Relaxed surfaces of Pt56Co15Ir (C2/m)

Miller indices refer to the conventional cell with roughly a = 9.5 Å, b = 16.5 Å, c = 13.5 Å, beta = 90.0°. A slab's termination, or an adsorbate's site, needn't be the most stable one. Unless it was free, the lattice is the bulk crystal's, which may come from another functional.

A (001) slab (15 Co, 1 Ir and 56 Pt atoms, net moment 47.4 μB), relaxed in r2SCAN with the first 36 atoms held:
72
Lattice="9.5031 0 0 4.7492 8.2313 0 0 0 25.5087" pbc="T T F"
Pt 4.764 0.005 5.935
Pt 9.501 0.003 5.872
Pt 2.366 1.387 5.939
Pt 7.118 1.364 5.944
Pt 4.748 2.749 5.871
Pt 9.513 2.748 5.944
Pt 7.117 4.132 5.944
Pt 11.867 4.108 5.935
Pt 4.76 5.491 5.943
Pt 9.498 5.493 5.871
Pt 7.118 6.853 5.943
Pt 11.868 6.875 5.939
Co 6.333 -0.001 8.122
Co 1.585 2.745 8.122
Co 6.333 5.489 8.129
Pt 1.589 0.001 8.224
Pt 3.956 1.365 8.218
Pt 8.706 1.38 8.227
Pt 6.339 2.747 8.226
Pt 3.957 4.121 8.226
Pt 8.705 4.113 8.226
Pt 11.093 5.487 8.218
Pt 8.705 6.864 8.226
Pt 13.458 6.856 8.224
Pt 0.793 1.369 10.425
Pt 5.542 1.361 10.417
Pt 3.173 2.739 10.424
Co 7.916 2.748 10.394
Pt 5.557 4.102 10.439
Pt 10.304 4.111 10.417
Co 3.173 5.484 10.384
Pt 7.922 5.468 10.439
Pt 5.545 6.854 10.424
Pt 10.294 6.852 10.424
Co 7.917 8.223 10.384
Pt 12.67 8.229 10.425
Pt 2.376 1.365 12.631
Pt 7.122 1.385 12.622
Co 4.764 2.743 12.628
Pt 9.494 2.755 12.622
Pt 2.378 4.109 12.631
Ir 7.129 4.11 12.636
Pt 4.769 5.464 12.639
Co 9.496 5.476 12.628
Pt 7.136 6.832 12.639
Pt 11.883 6.856 12.631
Co 4.753 8.225 12.627
Pt 9.505 8.224 12.631
Pt 3.966 1.368 14.831
Pt 8.716 1.363 14.829
Pt 6.334 2.747 14.817
Pt 3.958 4.103 14.838
Pt 8.708 4.118 14.817
Pt 11.085 5.479 14.831
Pt 3.966 6.853 14.83
Pt 8.72 6.854 14.838
Pt 6.335 8.221 14.83
Co 1.583 2.736 14.922
Co 6.344 5.47 14.912
Co 11.092 8.227 14.922
Co 7.924 2.734 17.015
Co 3.171 5.48 17.018
Co 7.921 8.224 17.018
Pt 5.564 1.349 17.077
Pt 0.807 1.383 17.072
Pt 3.148 2.734 17.076
Pt 5.561 4.125 17.072
Pt 10.303 4.087 17.077
Pt 7.9 5.475 17.072
Pt 5.559 6.829 17.07
Pt 10.311 6.871 17.076
Pt 12.651 8.223 17.072

A (001) slab with H2O added as an adsorbate (15 Co, 2 H, 1 Ir, 1 O and 56 Pt atoms, net moment 47.2 μB), relaxed in r2SCAN with the first 36 atoms held:
75
Lattice="9.5031 0 0 4.7492 8.2313 0 0 0 25.5087" pbc="T T F"
Pt 4.764 0.005 5.935
Pt 9.501 0.003 5.872
Pt 2.366 1.387 5.939
Pt 7.118 1.364 5.944
Pt 4.748 2.749 5.871
Pt 9.513 2.748 5.944
Pt 7.117 4.132 5.944
Pt 11.867 4.108 5.935
Pt 4.76 5.491 5.943
Pt 9.498 5.493 5.871
Pt 7.118 6.853 5.943
Pt 11.868 6.875 5.939
Co 6.333 -0.001 8.122
Co 1.585 2.745 8.122
Co 6.333 5.489 8.129
Pt 1.589 0.001 8.224
Pt 3.956 1.365 8.218
Pt 8.706 1.38 8.227
Pt 6.339 2.747 8.226
Pt 3.957 4.121 8.226
Pt 8.705 4.113 8.226
Pt 11.093 5.487 8.218
Pt 8.705 6.864 8.226
Pt 13.458 6.856 8.224
Pt 0.793 1.369 10.425
Pt 5.542 1.361 10.417
Pt 3.173 2.739 10.424
Co 7.916 2.748 10.394
Pt 5.557 4.102 10.439
Pt 10.304 4.111 10.417
Co 3.173 5.484 10.384
Pt 7.922 5.468 10.439
Pt 5.545 6.854 10.424
Pt 10.294 6.852 10.424
Co 7.917 8.223 10.384
Pt 12.67 8.229 10.425
Pt 2.377 1.368 12.629
Pt 7.123 1.382 12.62
Co 4.762 2.747 12.631
Pt 9.495 2.755 12.622
Pt 2.379 4.11 12.639
Ir 7.128 4.111 12.635
Pt 4.767 5.465 12.648
Co 9.498 5.476 12.631
Pt 7.134 6.832 12.639
Pt 11.883 6.854 12.64
Co 4.751 8.222 12.63
Pt 9.506 8.223 12.628
Pt 3.971 1.369 14.822
Pt 8.719 1.363 14.823
Pt 6.332 2.745 14.81
Pt 8.705 4.122 14.812
Pt 8.718 6.853 14.832
Pt 6.333 8.226 14.823
Co 1.582 2.736 14.92
Pt 3.954 4.111 14.862
Co 6.344 5.471 14.91
Pt 11.091 5.479 14.854
Pt 3.962 6.847 14.852
Co 11.091 8.228 14.92
Co 7.922 2.735 17.015
Co 7.92 8.225 17.018
Pt 7.894 0.017 17.064
Pt 0.803 1.376 17.075
Pt 5.559 1.358 17.077
Pt 3.139 2.707 17.071
Pt 5.588 4.119 17.066
Pt 10.285 4.068 17.07
Pt 7.907 5.476 17.075
Co 12.667 5.489 17.129
Pt 5.584 6.835 17.064
Pt 10.291 6.891 17.068
O 3.22 5.399 19.259
H 2.882 4.515 19.463
H 4.167 5.367 19.46

A (001) slab with NH3 added as an adsorbate (15 Co, 3 H, 1 Ir, 1 N and 56 Pt atoms, net moment 47.2 μB), relaxed in r2SCAN with the first 36 atoms held:
76
Lattice="9.5031 0 0 4.7492 8.2313 0 0 0 25.5087" pbc="T T F"
Pt 4.764 0.005 5.935
Pt 9.501 0.003 5.872
Pt 2.366 1.387 5.939
Pt 7.118 1.364 5.944
Pt 4.748 2.749 5.871
Pt 9.513 2.748 5.944
Pt 7.117 4.132 5.944
Pt 11.867 4.108 5.935
Pt 4.76 5.491 5.943
Pt 9.498 5.493 5.871
Pt 7.118 6.853 5.943
Pt 11.868 6.875 5.939
Co 6.333 -0.001 8.122
Co 1.585 2.745 8.122
Co 6.333 5.489 8.129
Pt 1.589 0.001 8.224
Pt 3.956 1.365 8.218
Pt 8.706 1.38 8.227
Pt 6.339 2.747 8.226
Pt 3.957 4.121 8.226
Pt 8.705 4.113 8.226
Pt 11.093 5.487 8.218
Pt 8.705 6.864 8.226
Pt 13.458 6.856 8.224
Pt 0.793 1.369 10.425
Pt 5.542 1.361 10.417
Pt 3.173 2.739 10.424
Co 7.916 2.748 10.394
Pt 5.557 4.102 10.439
Pt 10.304 4.111 10.417
Co 3.173 5.484 10.384
Pt 7.922 5.468 10.439
Pt 5.545 6.854 10.424
Pt 10.294 6.852 10.424
Co 7.917 8.223 10.384
Pt 12.67 8.229 10.425
Pt 2.377 1.364 12.641
Pt 7.12 1.384 12.62
Co 4.762 2.74 12.631
Pt 9.495 2.753 12.62
Pt 2.378 4.107 12.628
Ir 7.129 4.112 12.634
Pt 4.77 5.466 12.637
Co 9.493 5.48 12.631
Pt 7.137 6.834 12.649
Pt 11.88 6.856 12.628
Co 4.758 8.225 12.63
Pt 9.503 8.225 12.641
Pt 8.715 1.358 14.82
Pt 6.332 2.751 14.81
Pt 3.962 4.104 14.828
Pt 8.711 4.119 14.809
Pt 11.082 5.476 14.822
Pt 3.964 6.857 14.821
Pt 3.963 1.362 14.859
Co 1.582 2.737 14.917
Co 6.344 5.47 14.908
Pt 8.715 6.863 14.867
Pt 6.344 8.222 14.857
Co 11.092 8.227 14.917
Co 7.925 2.736 17.013
Co 3.171 5.48 17.017
Pt 5.595 1.358 17.066
Pt 10.288 1.408 17.063
Pt 3.138 2.769 17.066
Pt 5.556 4.117 17.074
Pt 10.298 4.096 17.079
Pt 7.89 5.446 17.062
Pt 5.536 6.806 17.06
Pt 10.344 6.864 17.066
Pt 12.661 8.224 17.074
Co 7.92 8.224 17.173
N 7.928 8.223 19.247
H 2.765 0.848 19.601
H 7.394 7.435 19.598
H 8.878 8.153 19.597

A (001) slab with NH3 added as an adsorbate (15 Co, 3 H, 1 Ir, 1 N and 56 Pt atoms, net moment 46.7 μB), relaxed in r2SCAN with the first 36 atoms held:
76
Lattice="9.5031 0 0 4.7492 8.2313 0 0 0 25.5087" pbc="T T F"
Pt 5.564 1.35 5.925
Pt 0.807 1.383 5.93
Pt 3.148 2.735 5.926
Pt 5.562 4.125 5.931
Pt 10.303 4.087 5.925
Pt 7.9 5.475 5.931
Pt 5.559 6.829 5.932
Pt 10.31 6.871 5.926
Pt 12.651 8.223 5.93
Co 7.924 2.734 5.985
Co 3.17 5.48 5.984
Co 7.921 8.224 5.984
Co 1.583 2.736 8.081
Co 6.344 5.47 8.092
Co 11.091 8.227 8.081
Pt 3.967 1.368 8.17
Pt 8.716 1.363 8.171
Pt 6.334 2.748 8.185
Pt 3.958 4.104 8.164
Pt 8.707 4.118 8.185
Pt 11.085 5.479 8.17
Pt 3.966 6.852 8.172
Pt 8.72 6.854 8.164
Pt 6.335 8.221 8.172
Pt 2.376 1.364 10.371
Pt 7.124 1.385 10.379
Co 4.764 2.743 10.371
Pt 9.493 2.753 10.379
Pt 2.378 4.109 10.371
Ir 7.13 4.109 10.371
Pt 4.767 5.465 10.363
Co 9.496 5.476 10.371
Pt 7.136 6.833 10.363
Pt 11.883 6.855 10.371
Co 4.753 8.225 10.371
Pt 9.504 8.225 10.371
Pt 7.917 0.002 12.571
Pt 0.798 1.37 12.571
Pt 5.54 1.363 12.601
Pt 3.175 2.74 12.596
Co 7.915 2.748 12.598
Pt 5.556 4.1 12.58
Pt 10.31 4.111 12.58
Co 3.173 5.483 12.608
Pt 7.918 5.463 12.56
Pt 5.543 6.848 12.573
Pt 10.291 6.858 12.573
Co 7.916 8.225 12.608
Pt 3.955 1.363 14.818
Pt 8.708 1.384 14.76
Pt 6.344 2.745 14.81
Pt 3.957 4.123 14.812
Pt 8.708 4.108 14.762
Pt 11.097 5.491 14.768
Pt 8.701 6.865 14.761
Pt 13.454 6.854 14.762
Pt 6.342 8.229 14.762
Co 6.334 0 14.875
Co 1.586 2.745 14.875
Co 6.333 5.487 14.869
Pt 9.501 0.002 17.124
Pt 7.14 1.344 17.064
Pt 2.338 1.377 17.069
Pt 9.506 2.747 17.064
Pt 11.838 4.117 17.072
Pt 7.139 4.151 17.062
Pt 4.766 5.519 17.065
Pt 9.499 5.492 17.125
Pt 7.122 6.858 17.064
Pt 11.872 6.868 17.069
Pt 9.519 8.205 17.073
Pt 4.748 2.748 17.161
N 4.739 2.737 19.27
H 4.31 1.88 19.605
H 5.695 2.792 19.606
H 4.213 3.536 19.61
